Relaxed structures from a DFT study of the reaction CH3* + H* → CH4(g) (recombinative desorption) at the two atoms of one dimer (Si-CH3 and Ge-H) on otherwise Cl-covered Si(001)-2×1

They can include metastable forms, forms that only their symmetry keeps from distorting, and reference structures, such as a clean host or a free molecule. Many lattices were held, and may come from another functional. Learned potentials proposed many of the starting structures, and made any amorphous part.

A slab (1 C, 14 Cl, 1 Ge, 36 H and 111 Si atoms), relaxed in r2SCAN+rVV10 with the first 64 atoms held:
163
Lattice="15.3748 0 0 0 15.3748 0 0 0 25" pbc="T T F"
H 1.922 0.789 6
H 5.766 0.789 6
H 9.609 0.789 6
H 13.453 0.789 6
H 1.922 3.055 6
H 5.766 3.055 6
H 9.609 3.055 6
H 13.453 3.055 6
H 1.922 4.633 6
H 5.766 4.633 6
H 9.609 4.633 6
H 13.453 4.633 6
H 1.922 6.899 6
H 5.766 6.899 6
H 9.609 6.899 6
H 13.453 6.899 6
H 1.922 8.476 6
H 5.766 8.476 6
H 9.609 8.476 6
H 13.453 8.476 6
H 1.922 10.742 6
H 5.766 10.742 6
H 9.609 10.742 6
H 13.453 10.742 6
H 1.922 12.32 6
H 5.766 12.32 6
H 9.609 12.32 6
H 13.453 12.32 6
H 1.922 14.586 6
H 5.766 14.586 6
H 9.609 14.586 6
H 13.453 14.586 6
Si 1.922 1.922 6.968
Si 5.766 1.922 6.968
Si 9.609 1.922 6.968
Si 13.453 1.922 6.968
Si 1.922 5.766 6.968
Si 5.766 5.766 6.968
Si 9.609 5.766 6.968
Si 13.453 5.766 6.968
Si 1.922 9.609 6.968
Si 5.766 9.609 6.968
Si 9.609 9.609 6.968
Si 13.453 9.609 6.968
Si 1.922 13.453 6.968
Si 5.766 13.453 6.968
Si 9.609 13.453 6.968
Si 13.453 13.453 6.968
Si 0 1.922 8.327
Si 3.844 1.922 8.327
Si 7.687 1.922 8.327
Si 11.531 1.922 8.327
Si 0 5.766 8.327
Si 3.844 5.766 8.327
Si 7.687 5.766 8.327
Si 11.531 5.766 8.327
Si 0 9.609 8.327
Si 3.844 9.609 8.327
Si 7.687 9.609 8.327
Si 11.531 9.609 8.327
Si 0 13.453 8.327
Si 3.844 13.453 8.327
Si 7.687 13.453 8.327
Si 11.531 13.453 8.327
Si 3.875 0 9.681
Si 7.657 0 9.682
Si 11.561 0 9.682
Si 15.343 0 9.682
Si 3.876 3.844 9.683
Si 7.656 3.843 9.681
Si 11.56 3.843 9.682
Si 15.342 3.844 9.682
Si 3.877 7.687 9.682
Si 7.659 7.687 9.682
Si 11.561 7.687 9.681
Si 15.343 7.687 9.682
Si 3.876 11.531 9.683
Si 7.657 11.532 9.681
Si 11.56 11.531 9.682
Si 15.342 11.531 9.682
Si 1.922 0 10.958
Si 9.609 0 10.962
Si 1.922 3.843 10.957
Si 9.607 3.845 10.96
Si 1.923 7.687 10.956
Si 9.611 7.687 10.961
Si 1.922 11.531 10.957
Si 9.607 11.529 10.96
Si 5.766 0 11.114
Si 13.452 0 11.115
Si 5.768 3.847 11.117
Si 13.45 3.845 11.116
Si 5.768 7.687 11.117
Si 13.452 7.688 11.116
Si 5.768 11.528 11.117
Si 13.45 11.53 11.116
Si 1.922 1.922 12.278
Si 9.61 1.924 12.281
Si 1.923 5.766 12.276
Si 9.61 5.765 12.279
Si 1.923 9.608 12.276
Si 9.61 9.61 12.279
Si 1.922 13.452 12.277
Si 9.61 13.451 12.282
Si 5.766 1.922 12.509
Si 13.451 1.922 12.511
Si 5.78 5.768 12.516
Si 13.447 5.767 12.513
Si 5.779 9.607 12.516
Si 13.446 9.608 12.514
Si 5.766 13.453 12.509
Si 13.451 13.453 12.511
Si 0.093 1.921 13.758
Si 3.751 1.921 13.758
Si 7.779 1.922 13.76
Si 11.439 1.919 13.764
Si 0.092 5.765 13.754
Si 3.755 5.764 13.753
Si 7.795 5.793 13.771
Si 11.431 5.764 13.759
Si 0.092 9.609 13.754
Si 3.755 9.609 13.753
Si 7.794 9.581 13.771
Si 11.429 9.61 13.76
Si 0.093 13.452 13.757
Si 3.751 13.453 13.758
Si 7.779 13.453 13.76
Si 11.439 13.455 13.765
Si 0.712 -0.001 14.969
Si 3.13 -0.001 14.969
Si 8.398 0 14.971
Si 10.816 0 14.973
Si 0.712 3.844 14.967
Si 3.131 3.845 14.966
Si 10.819 3.845 14.962
Si 8.401 3.851 14.957
Si 0.71 7.687 14.964
Si 3.129 7.687 14.961
Ge 10.801 7.686 15.042
Si 0.712 11.529 14.967
Si 3.131 11.529 14.966
Si 8.399 11.523 14.957
Si 10.817 11.529 14.964
Si 8.344 7.687 15.073
H 11.389 7.687 16.459
C 7.627 7.687 16.818
Cl 7.689 0.001 16.904
Cl 11.523 0.002 16.907
Cl 0.005 3.84 16.9
Cl 3.84 3.849 16.9
Cl 7.711 3.859 16.905
Cl 11.511 3.893 16.905
Cl 3.843 7.686 16.898
Cl 15.362 7.687 16.894
Cl 0.006 11.527 16.9
Cl 3.838 11.526 16.901
Cl 7.702 11.514 16.903
Cl 11.504 11.483 16.908
Cl 0.003 15.37 16.901
Cl 3.836 15.373 16.903
H 7.015 6.798 16.982
H 7.007 8.571 16.979
H 8.429 7.693 17.561

A slab (1 C, 14 Cl, 1 Ge, 36 H and 111 Si atoms), relaxed in r2SCAN+rVV10 with the first 64 atoms held:
163
Lattice="15.3748 0 0 0 15.3748 0 0 0 25" pbc="T T F"
H 1.922 0.789 6
H 5.766 0.789 6
H 9.609 0.789 6
H 13.453 0.789 6
H 1.922 3.055 6
H 5.766 3.055 6
H 9.609 3.055 6
H 13.453 3.055 6
H 1.922 4.633 6
H 5.766 4.633 6
H 9.609 4.633 6
H 13.453 4.633 6
H 1.922 6.899 6
H 5.766 6.899 6
H 9.609 6.899 6
H 13.453 6.899 6
H 1.922 8.476 6
H 5.766 8.476 6
H 9.609 8.476 6
H 13.453 8.476 6
H 1.922 10.742 6
H 5.766 10.742 6
H 9.609 10.742 6
H 13.453 10.742 6
H 1.922 12.32 6
H 5.766 12.32 6
H 9.609 12.32 6
H 13.453 12.32 6
H 1.922 14.586 6
H 5.766 14.586 6
H 9.609 14.586 6
H 13.453 14.586 6
Si 1.922 1.922 6.968
Si 5.766 1.922 6.968
Si 9.609 1.922 6.968
Si 13.453 1.922 6.968
Si 1.922 5.766 6.968
Si 5.766 5.766 6.968
Si 9.609 5.766 6.968
Si 13.453 5.766 6.968
Si 1.922 9.609 6.968
Si 5.766 9.609 6.968
Si 9.609 9.609 6.968
Si 13.453 9.609 6.968
Si 1.922 13.453 6.968
Si 5.766 13.453 6.968
Si 9.609 13.453 6.968
Si 13.453 13.453 6.968
Si 0 1.922 8.327
Si 3.844 1.922 8.327
Si 7.687 1.922 8.327
Si 11.531 1.922 8.327
Si 0 5.766 8.327
Si 3.844 5.766 8.327
Si 7.687 5.766 8.327
Si 11.531 5.766 8.327
Si 0 9.609 8.327
Si 3.844 9.609 8.327
Si 7.687 9.609 8.327
Si 11.531 9.609 8.327
Si 0 13.453 8.327
Si 3.844 13.453 8.327
Si 7.687 13.453 8.327
Si 11.531 13.453 8.327
Si 3.876 0 9.682
Si 7.659 0 9.682
Si 11.563 0 9.681
Si 15.345 0 9.681
Si 3.876 3.843 9.68
Si 7.663 3.846 9.688
Si 11.553 3.844 9.685
Si 15.343 3.843 9.68
Si 3.876 7.687 9.682
Si 7.658 7.687 9.681
Si 11.561 7.687 9.681
Si 15.341 7.687 9.68
Si 3.876 11.532 9.68
Si 7.663 11.529 9.688
Si 11.553 11.53 9.685
Si 15.343 11.532 9.68
Si 1.923 0 10.958
Si 9.612 0 10.96
Si 1.924 3.842 10.954
Si 9.609 3.866 10.984
Si 1.922 7.687 10.954
Si 9.608 7.687 10.96
Si 1.924 11.532 10.954
Si 9.609 11.508 10.984
Si 5.768 0 11.115
Si 13.454 0 11.113
Si 5.766 3.843 11.113
Si 13.449 3.84 11.106
Si 5.768 7.688 11.115
Si 13.452 7.687 11.112
Si 5.766 11.531 11.113
Si 13.449 11.535 11.105
Si 1.923 1.922 12.277
Si 9.616 1.925 12.278
Si 1.923 5.765 12.273
Si 9.632 5.798 12.313
Si 1.923 9.61 12.273
Si 9.632 9.576 12.314
Si 9.616 13.449 12.279
Si 1.922 13.452 12.277
Si 5.77 1.923 12.511
Si 13.451 1.922 12.505
Si 5.764 5.766 12.51
Si 13.431 5.756 12.495
Si 5.764 9.609 12.51
Si 13.431 9.619 12.495
Si 5.769 13.452 12.511
Si 13.451 13.453 12.505
Si 0.077 5.754 13.728
Si 0.077 9.62 13.728
Si 0.091 1.922 13.754
Si 3.752 1.922 13.756
Si 7.787 1.919 13.758
Si 11.443 1.925 13.763
Si 3.746 5.769 13.765
Si 7.782 5.76 13.764
Si 11.453 5.838 13.795
Si 11.454 9.537 13.795
Si 3.745 9.606 13.765
Si 7.781 9.614 13.764
Si 11.442 13.45 13.763
Si 0.091 13.453 13.754
Si 3.752 13.453 13.756
Si 7.787 13.455 13.758
Si 10.848 3.871 14.946
Si 0.66 7.687 14.926
Si 10.848 11.504 14.947
Si 0.712 0 14.965
Si 3.131 0 14.967
Si 8.408 0 14.97
Si 10.827 0 14.969
Si 0.707 3.847 14.961
Si 3.127 3.843 14.966
Si 8.425 3.838 14.962
Si 3.075 7.688 14.966
Si 0.707 11.527 14.961
Si 3.126 11.532 14.966
Si 8.424 11.536 14.962
Si 8.066 7.687 15.081
H 9.618 7.69 15.422
Ge 11.42 7.687 15.439
H 6.249 7.662 16.747
C 7.341 7.685 16.796
Cl 15.263 7.687 16.839
Cl 0.01 0 16.899
Cl 3.834 0 16.901
Cl 7.696 0 16.902
Cl 11.527 0 16.904
Cl 3.836 3.847 16.9
Cl 0.006 3.853 16.896
Cl 7.718 3.851 16.905
Cl 11.523 3.877 16.898
Cl 0.004 11.52 16.895
Cl 3.836 11.528 16.9
Cl 7.718 11.524 16.905
Cl 11.522 11.499 16.899
Cl 3.638 7.689 16.956
H 7.677 6.802 17.345
H 7.641 8.586 17.335

A slab (1 C, 14 Cl, 1 Ge, 36 H and 111 Si atoms), relaxed in r2SCAN+rVV10 with the first 64 atoms held:
163
Lattice="15.3748 0 0 0 15.3748 0 0 0 25" pbc="T T F"
H 1.922 0.789 6
H 5.766 0.789 6
H 9.609 0.789 6
H 13.453 0.789 6
H 1.922 3.055 6
H 5.766 3.055 6
H 9.609 3.055 6
H 13.453 3.055 6
H 1.922 4.633 6
H 5.766 4.633 6
H 9.609 4.633 6
H 13.453 4.633 6
H 1.922 6.899 6
H 5.766 6.899 6
H 9.609 6.899 6
H 13.453 6.899 6
H 1.922 8.476 6
H 5.766 8.476 6
H 9.609 8.476 6
H 13.453 8.476 6
H 1.922 10.742 6
H 5.766 10.742 6
H 9.609 10.742 6
H 13.453 10.742 6
H 1.922 12.32 6
H 5.766 12.32 6
H 9.609 12.32 6
H 13.453 12.32 6
H 1.922 14.586 6
H 5.766 14.586 6
H 9.609 14.586 6
H 13.453 14.586 6
Si 1.922 1.922 6.968
Si 5.766 1.922 6.968
Si 9.609 1.922 6.968
Si 13.453 1.922 6.968
Si 1.922 5.766 6.968
Si 5.766 5.766 6.968
Si 9.609 5.766 6.968
Si 13.453 5.766 6.968
Si 1.922 9.609 6.968
Si 5.766 9.609 6.968
Si 9.609 9.609 6.968
Si 13.453 9.609 6.968
Si 1.922 13.453 6.968
Si 5.766 13.453 6.968
Si 9.609 13.453 6.968
Si 13.453 13.453 6.968
Si 0 1.922 8.327
Si 3.844 1.922 8.327
Si 7.687 1.922 8.327
Si 11.531 1.922 8.327
Si 0 5.766 8.327
Si 3.844 5.766 8.327
Si 7.687 5.766 8.327
Si 11.531 5.766 8.327
Si 0 9.609 8.327
Si 3.844 9.609 8.327
Si 7.687 9.609 8.327
Si 11.531 9.609 8.327
Si 0 13.453 8.327
Si 3.844 13.453 8.327
Si 7.687 13.453 8.327
Si 11.531 13.453 8.327
Si 3.877 0 9.683
Si 7.66 0 9.682
Si 11.563 0 9.682
Si 15.345 0 9.68
Si 3.874 3.844 9.682
Si 7.655 3.843 9.68
Si 11.563 3.843 9.68
Si 15.34 3.845 9.684
Si 3.873 7.688 9.682
Si 7.663 7.688 9.682
Si 11.565 7.688 9.683
Si 15.34 7.687 9.682
Si 3.874 11.53 9.683
Si 7.654 11.532 9.68
Si 11.561 11.53 9.682
Si 15.339 11.53 9.683
Si 1.923 0 10.958
Si 9.612 -0.001 10.961
Si 1.921 3.845 10.957
Si 9.608 3.838 10.952
Si 1.92 7.688 10.957
Si 9.613 7.686 10.963
Si 1.92 11.531 10.957
Si 9.604 11.53 10.956
Si 5.769 0 11.116
Si 13.456 0 11.113
Si 5.767 3.844 11.115
Si 13.449 3.851 11.12
Si 5.769 7.688 11.11
Si 13.453 7.687 11.121
Si 5.767 11.531 11.116
Si 13.448 11.524 11.12
Si 1.923 1.923 12.277
Si 9.616 1.922 12.278
Si 1.92 5.767 12.278
Si 9.647 5.757 12.277
Si 1.917 9.609 12.277
Si 9.642 9.61 12.285
Si 9.614 13.449 12.278
Si 1.922 13.453 12.277
Si 5.77 1.923 12.513
Si 13.453 1.922 12.506
Si 5.763 5.772 12.508
Si 13.426 5.769 12.523
Si 5.762 9.603 12.51
Si 13.426 9.605 12.523
Si 5.769 13.452 12.513
Si 13.453 13.452 12.506
Si 7.784 5.747 13.75
Si 0.082 5.765 13.748
Si 0.081 9.61 13.749
Si 0.093 1.923 13.756
Si 3.752 1.923 13.758
Si 7.787 1.926 13.76
Si 11.444 1.926 13.761
Si 3.748 5.769 13.763
Si 11.425 5.84 13.803
Si 11.425 9.535 13.805
Si 3.746 9.608 13.761
Si 7.776 9.629 13.766
Si 0.092 13.452 13.757
Si 3.752 13.454 13.757
Si 7.787 13.451 13.761
Si 11.444 13.451 13.759
Si 8.763 7.688 14.602
Si 0.712 0 14.967
Si 3.131 0.001 14.968
Si 8.407 0.002 14.97
Si 10.826 0 14.968
Si 0.71 3.847 14.965
Si 3.13 3.844 14.968
Si 8.439 3.842 14.967
Si 10.855 3.869 14.952
Si 0.693 7.687 14.958
Si 3.11 7.689 14.971
Si 0.711 11.528 14.966
Si 3.13 11.533 14.967
Si 8.442 11.537 14.972
Si 10.859 11.508 14.952
Ge 11.051 7.687 15.405
H 6.843 6.939 16.685
Cl 0.009 0.001 16.901
Cl 3.836 0.001 16.902
Cl 7.697 0.001 16.903
Cl 11.525 -0.001 16.904
Cl 0.011 3.843 16.901
Cl 3.838 3.848 16.902
Cl 7.726 3.869 16.9
Cl 11.531 3.867 16.901
Cl 3.778 7.697 16.921
Cl 15.339 7.685 16.885
Cl 0.016 11.528 16.903
Cl 3.841 11.533 16.899
Cl 7.735 11.515 16.91
Cl 11.544 11.515 16.897
H 7.14 8.582 17.336
C 7.292 7.514 17.499
H 8.356 7.29 17.583
H 6.796 7.215 18.424
